Relaxed structures: I4/mmm In(101) on F-43m BAs(111)A

4 cells of In(101) on 4 of BAs(111)A, with [1-1-1] along [10-1]; the film is strained by +2.2% and +1.6% in the plane and −3.2% along its normal. The learned potential PET-MAD placed the film on the substrate, for up to three pairs of terminations. DFT then relaxed up to 6 Å on each side of the interface, with the rest of the substrate held and the rest of the film rigid, and the same atoms of each slab alone.

The interface (As32B32In20), relaxed in r2SCAN+rVV10:
84
Lattice="6.7606 0 0 3.3803 5.8548 0 0 0 48" pbc="T T F"
As 1.729 0.989 6.963
As 5.045 1.001 6.963
As 3.383 3.866 6.963
B 3.382 1.95 7.953
B 6.767 1.071 8.134
B 4.311 5.318 8.136
B 9.213 5.317 8.134
As 6.762 1.909 10.023
As 3.379 1.951 9.996
As 5.034 4.903 10.023
As 8.489 4.901 10.023
B 3.38 0.003 10.68
B 1.695 2.923 10.681
B 5.065 2.924 10.681
B 0 0 10.835
As 0 0 12.796
As 3.38 0 12.796
As 1.69 2.927 12.796
As 5.07 2.927 12.796
B 1.69 0.976 13.486
B 5.07 0.976 13.486
B 3.38 3.903 13.486
B 6.761 3.903 13.486
As 1.69 0.976 15.556
As 5.07 0.976 15.556
As 3.38 3.903 15.556
As 6.761 3.903 15.556
B 3.38 1.952 16.246
B 6.761 1.952 16.246
B 5.07 4.879 16.246
B 8.451 4.879 16.246
As 3.38 1.952 18.316
As 6.761 1.952 18.316
As 5.07 4.879 18.316
As 8.451 4.879 18.316
B 0 0 19.006
B 3.38 0 19.006
B 1.69 2.927 19.006
B 5.07 2.927 19.006
As 0 0 21.076
As 3.38 0 21.076
As 1.69 2.927 21.076
As 5.07 2.927 21.076
B 1.69 0.976 21.766
B 5.07 0.976 21.766
B 3.38 3.903 21.766
B 6.761 3.903 21.766
As 1.681 0.977 23.831
As 5.067 0.973 23.837
As 3.379 3.898 23.832
As 6.767 3.905 23.841
B 3.372 1.944 24.511
B 6.75 1.952 24.522
B 5.067 4.878 24.501
B 8.464 4.88 24.537
As 3.364 1.935 26.589
As 6.74 1.96 26.607
As 5.077 4.876 26.565
As 8.471 4.881 26.634
B 5.037 2.928 27.242
B 8.438 2.926 27.236
B 6.768 5.838 27.241
B 0.034 0.015 27.316
As 0.356 0.036 29.391
In 8.276 2.645 29.529
In 4.635 3.181 29.528
In 6.622 5.64 29.54
In 5.325 0.774 31.352
In 6.59 3.459 31.893
In 2.855 2.688 32.243
In 3.062 0.002 33.44
In 3.362 5.336 33.466
In 1.369 0.623 35.867
In 4.749 0.623 35.867
In 3.059 3.551 35.867
In 6.439 3.551 35.867
In 3.079 1.596 38.414
In 6.459 1.596 38.414
In 4.769 4.523 38.414
In 8.149 4.523 38.414
In 4.788 2.558 41.061
In 8.168 2.558 41.061
In 6.478 5.486 41.061
In 9.858 5.486 41.061

The strained slab of I4/mmm In(101) alone (In20), relaxed in r2SCAN+rVV10:
20
Lattice="6.7606 0 0 3.3803 5.8548 0 0 0 24" pbc="T T F"
In 2.945 1.724 6.813
In 6.324 1.728 6.816
In 4.633 4.653 6.815
In 8.016 4.652 6.817
In 4.615 2.702 9.43
In 7.997 2.701 9.43
In 6.307 5.628 9.43
In 9.688 5.63 9.431
In 1.228 0.765 11.995
In 4.609 0.765 11.995
In 2.918 3.693 11.995
In 6.299 3.693 11.995
In 2.939 1.738 14.543
In 6.319 1.738 14.543
In 4.629 4.665 14.543
In 8.009 4.665 14.543
In 4.647 2.7 17.189
In 8.028 2.7 17.189
In 6.338 5.628 17.189
In 9.718 5.628 17.189

The interface (As32B32In20), relaxed in r2SCAN+rVV10:
84
Lattice="6.7606 0 0 3.3803 5.8548 0 0 0 48" pbc="T T F"
B 6.76 1.955 7.442
As 3.384 3.907 7.91
As 1.657 1.001 8.196
As 5.11 0.999 8.191
As 6.763 3.866 8.198
B 3.383 2.045 8.793
B 4.994 4.836 8.793
B 8.534 4.835 8.792
B 6.766 1.957 9.195
As 3.384 1.963 10.924
As 5.066 4.878 10.925
As 8.46 4.877 10.924
As 6.762 1.953 11.134
B 3.382 0.001 11.626
B 1.716 2.942 11.671
B 5.048 2.944 11.672
B 3.382 5.826 11.672
As 0 0 13.729
As 3.38 0 13.729
As 1.69 2.927 13.729
As 5.07 2.927 13.729
B 1.69 0.976 14.419
B 5.07 0.976 14.419
B 3.38 3.903 14.419
B 6.761 3.903 14.419
As 1.69 0.976 16.489
As 5.07 0.976 16.489
As 3.38 3.903 16.489
As 6.761 3.903 16.489
B 3.38 1.952 17.179
B 6.761 1.952 17.179
B 5.07 4.879 17.179
B 8.451 4.879 17.179
As 3.38 1.952 19.249
As 6.761 1.952 19.249
As 5.07 4.879 19.249
As 8.451 4.879 19.249
B 0 0 19.939
B 3.38 0 19.939
B 1.69 2.927 19.939
B 5.07 2.927 19.939
As 0 0 22.009
As 3.38 0 22.009
As 1.69 2.927 22.009
As 5.07 2.927 22.009
B 1.69 0.976 22.699
B 5.07 0.976 22.699
B 3.38 3.903 22.699
B 6.761 3.903 22.699
As 1.69 0.977 24.766
As 5.071 0.977 24.767
As 3.381 3.904 24.767
As 6.76 3.904 24.779
B 3.381 1.952 25.445
B 6.762 1.942 25.458
B 5.062 4.886 25.457
B 8.461 4.886 25.456
As 6.763 1.948 27.536
As 3.383 1.955 27.531
As 5.069 4.885 27.535
As 8.441 4.875 27.531
B 5.092 2.941 28.131
B 8.438 2.938 28.135
B 6.763 5.841 28.135
In 0.007 0.004 29.541
In 5.1 2.947 30.474
In 8.429 2.959 30.476
In 6.776 5.823 30.476
In 6.748 1.827 32.767
In 3.365 1.944 32.797
In 4.957 4.933 32.767
In 8.563 4.945 32.777
In 1.683 0.975 35.316
In 5.063 0.975 35.316
In 3.373 3.902 35.316
In 6.753 3.902 35.316
In 0.013 0.002 37.863
In 3.393 0.002 37.863
In 1.703 2.93 37.863
In 5.083 2.93 37.863
In 3.412 1.967 40.51
In 6.792 1.967 40.51
In 5.102 4.894 40.51
In 8.482 4.894 40.51
